Relaxed structures from a DFT study of MoCl5 adsorbed on bare Cu2O(111)

They can include metastable forms and reference structures, such as a clean host or a free molecule. Learned potentials proposed many of the starting structures, and made any amorphous part.

A slab (5 Cl, 64 Cu, 1 Mo and 32 O atoms, net moment 1 μB), relaxed in r2SCAN+rVV10 with the first 48 atoms held:
102
Lattice="11.9648 0 0 -5.9824 10.3618 0 0 0 30" pbc="T T F"
O 3.5 1.739 5
O 9.482 1.739 5
O 0.509 6.92 5
O 6.491 6.92 5
Cu -1.04 2.603 5.627
Cu 4.942 2.603 5.627
Cu -4.031 7.784 5.627
Cu 1.951 7.784 5.627
Cu 3.378 0.077 5.687
Cu 9.361 0.077 5.687
Cu 2.124 2.662 5.716
Cu 8.107 2.662 5.716
Cu 0.387 5.258 5.687
Cu 6.369 5.258 5.687
Cu -0.867 7.843 5.716
Cu 5.116 7.843 5.716
O 0.505 3.472 6.111
O 6.487 3.472 6.111
O -2.486 8.653 6.111
O 3.496 8.653 6.111
Cu -2.011 4.684 6.224
Cu 3.971 4.684 6.224
Cu -5.002 9.865 6.224
Cu 0.98 9.865 6.224
O -0.15 0.395 7.472
O 5.833 0.395 7.472
O -3.141 5.576 7.472
O 2.841 5.576 7.472
Cu 0.05 3.676 7.914
Cu 6.032 3.676 7.914
Cu -2.941 8.857 7.914
Cu 3.041 8.857 7.914
Cu 1.334 1.229 8.211
Cu 4.325 1.218 8.158
Cu 7.316 1.229 8.211
Cu 10.307 1.218 8.158
Cu -1.658 6.41 8.211
Cu 1.334 6.399 8.158
Cu 4.325 6.41 8.211
Cu 7.316 6.399 8.158
Cu 2.772 3.872 8.253
Cu 8.754 3.872 8.253
Cu -0.219 9.053 8.253
Cu 5.763 9.053 8.253
O 2.842 2.11 8.836
O 8.824 2.11 8.836
O -0.149 7.291 8.836
O 5.833 7.291 8.836
O -0.243 3.974 9.723
O 5.74 3.756 9.756
O -3.225 8.969 9.754
O 2.745 8.968 9.752
Cu 4.241 9.899 10.348
Cu 5.747 2.027 10.442
Cu -0.231 2.243 10.402
Cu -4.71 9.905 10.356
Cu 4.257 4.633 10.465
Cu 7.239 4.627 10.457
Cu -1.743 4.756 10.479
Cu 1.267 4.757 10.467
Cu -3.235 7.277 10.523
Cu 2.788 7.268 10.507
Cu -1.735 9.804 10.493
Cu 1.265 9.839 10.469
Cu 2.574 1.968 10.623
Cu 8.941 1.985 10.649
Cu 5.807 7.162 10.652
Cu -0.194 7.433 10.659
O -0.236 0.472 10.916
O 5.739 0.32 11.172
O 2.793 5.537 11.18
O 8.699 5.543 11.181
O 2.395 1.901 12.431
O 9.039 1.907 12.468
O 5.79 6.945 12.467
O -0.224 7.614 12.48
Cu 4.06 2.676 12.604
Cu 7.361 2.697 12.626
Cu 5.75 9.908 12.574
Cu 5.766 5.112 12.686
Cu -1.597 3.116 12.81
Cu 1.08 3.106 12.812
Cu -0.232 5.819 12.806
Cu 9.1 0.123 12.922
Cu -1.866 8.315 12.892
Cu 1.424 8.301 12.905
Cu 2.373 0.139 12.961
Cu 6.218 0.356 12.988
Cu 8.373 5.085 12.958
Cu 3.134 5.248 12.992
Cu 4.347 7.947 12.983
Cu 7.209 7.972 13.003
O 5.674 3.31 13.209
O -0.255 4.146 13.395
O 2.962 8.848 13.65
O -3.377 8.876 13.678
Cl 7.703 4.623 14.929
Cl 6.583 0.958 15.031
Cl 3.813 5.094 15.032
Mo 5.282 3.063 15.152
Cl 3.417 1.789 15.501
Cl 5.849 3.48 17.309

A slab (5 Cl, 64 Cu, 1 Mo and 32 O atoms, net moment 1 μB), relaxed in r2SCAN+rVV10 with the first 48 atoms held:
102
Lattice="11.9648 0 0 -5.9824 10.3618 0 0 0 30" pbc="T T F"
O 3.5 1.739 5
O 9.482 1.739 5
O 0.509 6.92 5
O 6.491 6.92 5
Cu -1.04 2.603 5.627
Cu 4.942 2.603 5.627
Cu -4.031 7.784 5.627
Cu 1.951 7.784 5.627
Cu 3.378 0.077 5.687
Cu 9.361 0.077 5.687
Cu 2.124 2.662 5.716
Cu 8.107 2.662 5.716
Cu 0.387 5.258 5.687
Cu 6.369 5.258 5.687
Cu -0.867 7.843 5.716
Cu 5.116 7.843 5.716
O 0.505 3.472 6.111
O 6.487 3.472 6.111
O -2.486 8.653 6.111
O 3.496 8.653 6.111
Cu -2.011 4.684 6.224
Cu 3.971 4.684 6.224
Cu -5.002 9.865 6.224
Cu 0.98 9.865 6.224
O -0.15 0.395 7.472
O 5.833 0.395 7.472
O -3.141 5.576 7.472
O 2.841 5.576 7.472
Cu 0.05 3.676 7.914
Cu 6.032 3.676 7.914
Cu -2.941 8.857 7.914
Cu 3.041 8.857 7.914
Cu 1.334 1.229 8.211
Cu 4.325 1.218 8.158
Cu 7.316 1.229 8.211
Cu 10.307 1.218 8.158
Cu -1.658 6.41 8.211
Cu 1.334 6.399 8.158
Cu 4.325 6.41 8.211
Cu 7.316 6.399 8.158
Cu 2.772 3.872 8.253
Cu 8.754 3.872 8.253
Cu -0.219 9.053 8.253
Cu 5.763 9.053 8.253
O 2.842 2.11 8.836
O 8.824 2.11 8.836
O -0.149 7.291 8.836
O 5.833 7.291 8.836
O -0.297 3.871 9.706
O 5.741 3.877 9.728
O -3.308 8.905 9.722
O 2.83 8.986 9.759
Cu 7.28 4.841 10.166
Cu -1.799 9.789 10.302
Cu 5.774 2.129 10.369
Cu -0.244 2.156 10.379
Cu 1.209 4.677 10.44
Cu 4.243 4.692 10.44
Cu -4.728 9.852 10.428
Cu 1.35 9.892 10.377
Cu 4.298 9.893 10.432
Cu -1.768 4.697 10.459
Cu -3.27 7.222 10.523
Cu 2.78 7.287 10.488
Cu 2.887 2.266 10.674
Cu -0.126 7.138 10.673
Cu 5.861 7.27 10.669
O 5.716 0.317 10.787
Cu 8.474 2.044 10.751
O -0.195 0.443 11.048
O 2.721 5.539 11.081
O 8.732 5.508 11.214
Cu 8.884 0.362 12.439
Cu 7.859 4.341 12.41
O 2.938 2.367 12.516
O -0.108 7.074 12.512
O 5.864 7.314 12.498
Cu 5.713 0.237 12.636
Cu 9.842 2.638 12.583
Cu 2.949 0.532 12.695
Cu 1.177 2.937 12.685
Cu 4.667 3.081 12.737
Cu -0.289 5.24 12.693
Cu -1.57 8.183 12.683
Cu 4.258 8.222 12.739
Cu -4.555 8.287 12.674
Cu 11.506 0.29 12.875
Cu 3.202 5.621 12.853
Cu 7.373 2.062 13.009
O -0.521 3.476 13.004
Cu 1.366 8.106 12.974
Cu 5.81 5.531 13.111
O -3.031 9.145 13.081
O 6.315 3.754 13.289
O 2.841 9.131 13.546
Cl 5.985 0.891 14.611
Cl 4.056 5.767 14.763
Cl 5.427 10.174 14.95
Mo 3.127 9.347 15.543
Cl 1.263 7.938 15.706
O 8.566 0.434 16.112
Cl 4.172 8.265 17.26

A slab (64 Cu and 32 O atoms), relaxed in r2SCAN+rVV10 with the first 48 atoms held:
96
Lattice="11.9648 0 0 -5.9824 10.3618 0 0 0 26" pbc="T T F"
O 3.5 1.739 5
O 9.482 1.739 5
O 0.509 6.92 5
O 6.491 6.92 5
Cu -1.04 2.603 5.627
Cu 4.942 2.603 5.627
Cu -4.031 7.784 5.627
Cu 1.951 7.784 5.627
Cu 3.378 0.077 5.687
Cu 9.361 0.077 5.687
Cu 2.124 2.662 5.716
Cu 8.107 2.662 5.716
Cu 0.387 5.258 5.687
Cu 6.369 5.258 5.687
Cu -0.867 7.843 5.716
Cu 5.116 7.843 5.716
O 0.505 3.472 6.111
O 6.487 3.472 6.111
O -2.486 8.653 6.111
O 3.496 8.653 6.111
Cu -2.011 4.684 6.224
Cu 3.971 4.684 6.224
Cu -5.002 9.865 6.224
Cu 0.98 9.865 6.224
O -0.15 0.395 7.472
O 5.833 0.395 7.472
O -3.141 5.576 7.472
O 2.841 5.576 7.472
Cu 0.05 3.676 7.914
Cu 6.032 3.676 7.914
Cu -2.941 8.857 7.914
Cu 3.041 8.857 7.914
Cu 1.334 1.229 8.211
Cu 4.325 1.218 8.158
Cu 7.316 1.229 8.211
Cu 10.307 1.218 8.158
Cu -1.658 6.41 8.211
Cu 1.334 6.399 8.158
Cu 4.325 6.41 8.211
Cu 7.316 6.399 8.158
Cu 2.772 3.872 8.253
Cu 8.754 3.872 8.253
Cu -0.219 9.053 8.253
Cu 5.763 9.053 8.253
O 2.842 2.11 8.836
O 8.824 2.11 8.836
O -0.149 7.291 8.836
O 5.833 7.291 8.836
O -0.357 3.77 9.724
O 5.793 3.909 9.745
O 2.683 8.928 9.73
O -3.214 9.161 9.736
Cu 4.287 9.693 10.238
Cu -1.799 4.783 10.314
Cu 1.284 9.972 10.329
Cu -0.306 2.044 10.391
Cu 1.152 4.588 10.395
Cu 4.221 4.69 10.364
Cu 7.294 4.795 10.401
Cu 2.671 7.203 10.387
Cu -1.692 10.013 10.419
Cu 5.908 2.201 10.458
Cu -3.206 7.442 10.453
Cu -4.753 9.924 10.504
Cu 2.745 2.188 10.666
Cu 8.672 2.596 10.707
Cu -0.282 7.071 10.652
Cu 5.837 7.305 10.675
O 2.64 5.469 11.001
O 11.593 0.332 11.102
O 5.822 0.483 11.111
O -3.222 5.717 11.119
Cu 10.077 0.847 12.073
Cu 9.024 4.365 12.437
O 2.756 2.332 12.506
O -0.439 6.801 12.473
O 5.864 7.269 12.522
Cu 0.189 9.625 12.524
Cu 2.85 0.501 12.721
Cu 3.413 5.408 12.729
Cu -4.551 8.261 12.711
Cu 4.41 3.111 12.752
Cu 5.901 5.436 12.797
Cu -1.738 8.076 12.764
Cu 7.439 2.562 12.929
Cu 1.127 2.993 13.04
Cu -0.532 5.082 13.1
Cu 1.129 7.506 13.119
Cu 4.176 7.7 13.099
O 6.054 3.687 13.236
O 8.758 1.335 13.337
O -3.083 9.154 13.256
Cu 2.505 9.866 13.497
Cu 10.094 2.629 13.654
O 2.619 8.112 13.906
O -0.349 3.519 13.953
